Relaxed point defects in MgInPO5 (Pnma)

Each is one defect in a periodic cell, named by the atoms that it adds and removes. Nearby atoms may have rearranged, and its site needn't be the most stable one. Unless it was free, the lattice is the bulk crystal's, which may come from another functional.

One interstitial H atom (HIn8Mg8O40P8, charge +1), loosely relaxed in r2SCAN+rVV10:
65
Lattice="-7.3887 -6.5659 0 7.3887 -6.5659 0 0 -6.5659 7.7953" pbc="T T T"
Mg 0.01 -6.582 0.003
O 1.497 -11.494 0.315
O 3.879 -4.995 0.379
O 1.358 -4.907 0.383
O -3.371 -4.727 0.418
H -2.576 -4.287 0.929
O 0.715 -8.232 1.04
O 0.702 -1.689 1.073
P 2.635 -4.936 1.242
P 2.654 -11.451 1.288
In -4.679 -8.233 1.544
In 2.703 -8.184 1.537
O -1.278 -3.761 1.619
O -1.006 -12.739 1.718
O -1.017 -10.288 1.712
O -0.971 -6.175 1.781
O -4.623 -6.15 2.117
O -4.7 -10.268 2.158
O 2.659 -10.246 2.213
O 2.611 -6.156 2.189
In -0.982 -8.246 2.35
In 6.396 -8.223 2.35
P -1.024 -11.511 2.65
P -1.063 -4.925 2.666
O -2.98 -8.215 2.838
O 4.401 -8.221 2.835
O -2.291 -11.514 3.534
O 0.227 -11.503 3.511
O 0.199 -4.673 3.459
O 5.082 -11.536 3.556
Mg -3.717 -9.835 3.882
Mg -3.691 -6.591 3.921
Mg 3.673 -6.589 3.881
Mg 3.669 -9.823 3.955
O -5.099 -8.196 4.241
O -0.232 -14.739 4.258
O -0.208 -8.152 4.253
O 2.309 -8.209 4.27
O -4.42 -11.497 4.933
O 2.98 -11.495 4.953
P 1.021 -14.768 5.115
P 1.031 -8.198 5.125
In -6.437 -11.49 5.388
In 0.984 -11.501 5.432
O -2.658 -13.56 5.596
O -2.655 -9.436 5.589
O 4.686 -13.552 5.662
O 4.684 -9.446 5.68
O 1.007 -16.01 6.028
O 1.003 -9.438 6.041
O 1.024 -13.549 6.062
In -2.652 -11.501 6.088
O 1.031 -6.968 6.057
In 4.671 -11.505 6.276
P -2.667 -14.757 6.572
P -2.66 -8.234 6.559
O -0.703 -18.067 6.739
O -0.723 -11.501 6.746
O 3.496 -14.876 7.437
O -1.395 -14.761 7.435
O -3.914 -14.67 7.433
O -1.378 -8.232 7.411
Mg -0.014 -16.401 7.757
Mg 0.004 -9.849 7.769
Mg -0.012 -6.599 7.77

One interstitial H atom (HIn8Mg8O40P8, charge -1), loosely relaxed in r2SCAN+rVV10:
65
Lattice="-7.3887 -6.5659 0 7.3887 -6.5659 0 0 -6.5659 7.7953" pbc="T T T"
Mg -0.008 -9.854 0.008
Mg -0.007 -6.571 0.024
Mg 7.316 -6.586 0.021
Mg 0.01 -3.273 0.055
O 1.312 -11.549 0.409
O 1.366 -5.001 0.39
O -3.636 -4.385 0.412
O 3.892 -5.008 0.471
O 0.7 -8.199 1.067
O 0.697 -1.587 1.108
In -4.54 -8.261 1.21
P 2.581 -11.418 1.275
P 2.614 -4.981 1.306
In 2.736 -8.281 1.489
O -1.157 -12.755 1.711
O -1.176 -6.167 1.693
O -0.931 -10.286 1.763
O -0.909 -3.721 1.825
O -4.566 -6.167 2.03
O 2.619 -6.254 2.187
O -4.84 -10.366 2.278
O 2.411 -10.286 2.328
In -0.989 -8.217 2.374
In 6.456 -8.218 2.458
P -1.1 -11.532 2.652
P -1.086 -4.979 2.686
O -3 -8.256 2.796
O 4.406 -8.305 2.82
O -2.393 -11.42 3.452
O 5.018 -11.434 3.526
O 0.105 -11.735 3.564
O 0.113 -5.241 3.583
Mg 3.708 -6.576 3.846
Mg -3.736 -9.861 3.896
Mg 3.612 -9.842 3.947
Mg -3.725 -6.604 3.858
O -0.112 -15.229 4.307
O -0.214 -8.383 4.264
O 2.294 -8.167 4.32
O -5.037 -8.181 4.353
O -4.429 -11.59 4.99
O 2.921 -11.529 4.982
P 1.085 -14.875 5.191
O -2.214 -13.543 5.22
P 1.008 -8.24 5.153
In -6.446 -11.509 5.445
In 0.896 -11.512 5.457
O 4.792 -13.534 5.567
O -2.79 -9.46 5.686
O 4.438 -9.304 5.763
O 0.87 -13.591 6.009
O 1.032 -9.465 6.094
O 0.9 -7.004 6.064
O 1.206 -16.05 6.196
In 4.572 -11.456 6.328
P -2.499 -14.526 6.381
In -2.819 -11.585 6.383
P -2.672 -8.181 6.534
O -0.783 -18.003 6.729
O -0.778 -11.483 6.798
O -3.498 -13.675 7.213
O -1.293 -14.813 7.289
O 3.483 -14.525 7.403
O -1.399 -8.248 7.397
H 3.055 -9.372 7.724

One interstitial H atom (HIn8Mg8O40P8, atomic moments summing to 0.7 μB), loosely relaxed in r2SCAN+rVV10:
65
Lattice="-7.3887 -6.5659 0 7.3887 -6.5659 0 0 -6.5659 7.7953" pbc="T T T"
O 1.439 -11.443 0.362
O 3.773 -5.292 0.395
O -3.48 -5.333 0.468
O 1.283 -4.89 0.452
H -2.661 -5.684 0.98
O 0.693 -8.232 1.061
O 0.698 -1.681 1.054
P 2.578 -11.554 1.35
P 2.567 -5.001 1.284
In 2.746 -8.184 1.437
In -4.676 -8.244 1.484
O -1.228 -10.246 1.619
O -1.208 -6.103 1.647
O -1.181 -3.654 1.693
O -0.904 -12.691 1.758
O -4.629 -10.294 2.12
O 2.804 -10.272 2.116
O 2.476 -12.74 2.3
O 2.462 -6.184 2.274
In -0.971 -8.218 2.414
In 6.418 -8.174 2.413
P -1.091 -11.429 2.612
P -1.125 -4.881 2.629
O 4.39 -8.156 2.823
O -3.008 -8.146 2.823
O 0.154 -4.851 3.431
O -2.346 -11.555 3.494
O 5.018 -11.514 3.516
O 0.137 -11.133 3.47
Mg -3.716 -9.831 3.86
Mg 3.684 -9.822 3.906
Mg 3.608 -6.591 3.897
Mg 3.631 -13.15 3.959
O -0.169 -14.387 4.291
O -5.084 -8.273 4.308
O 2.306 -8.28 4.314
O -0.176 -7.865 4.291
O -4.46 -11.431 4.932
O 2.938 -11.435 4.96
P 1.039 -14.711 5.166
P 1.038 -8.159 5.168
In -6.488 -11.504 5.376
In 0.914 -11.492 5.371
O 4.876 -9.451 5.523
O -2.488 -9.416 5.452
O -2.863 -13.564 5.668
O 4.53 -13.553 5.718
O 0.827 -15.997 5.979
O 0.853 -9.426 6.015
In -2.726 -11.47 6.149
O 1.184 -13.541 6.171
O 1.165 -6.968 6.154
In 4.601 -11.478 6.326
P -2.653 -14.831 6.509
P -2.645 -8.286 6.503
O -0.756 -11.541 6.731
O -0.746 -18.104 6.751
O 3.538 -15.236 7.366
O -3.86 -15.132 7.395
O -1.383 -14.693 7.357
O -1.387 -8.168 7.374
Mg -0.074 -16.389 7.757
Mg -0.003 -13.142 7.788
Mg -0.048 -9.85 7.789
Mg -0.023 -6.598 7.779
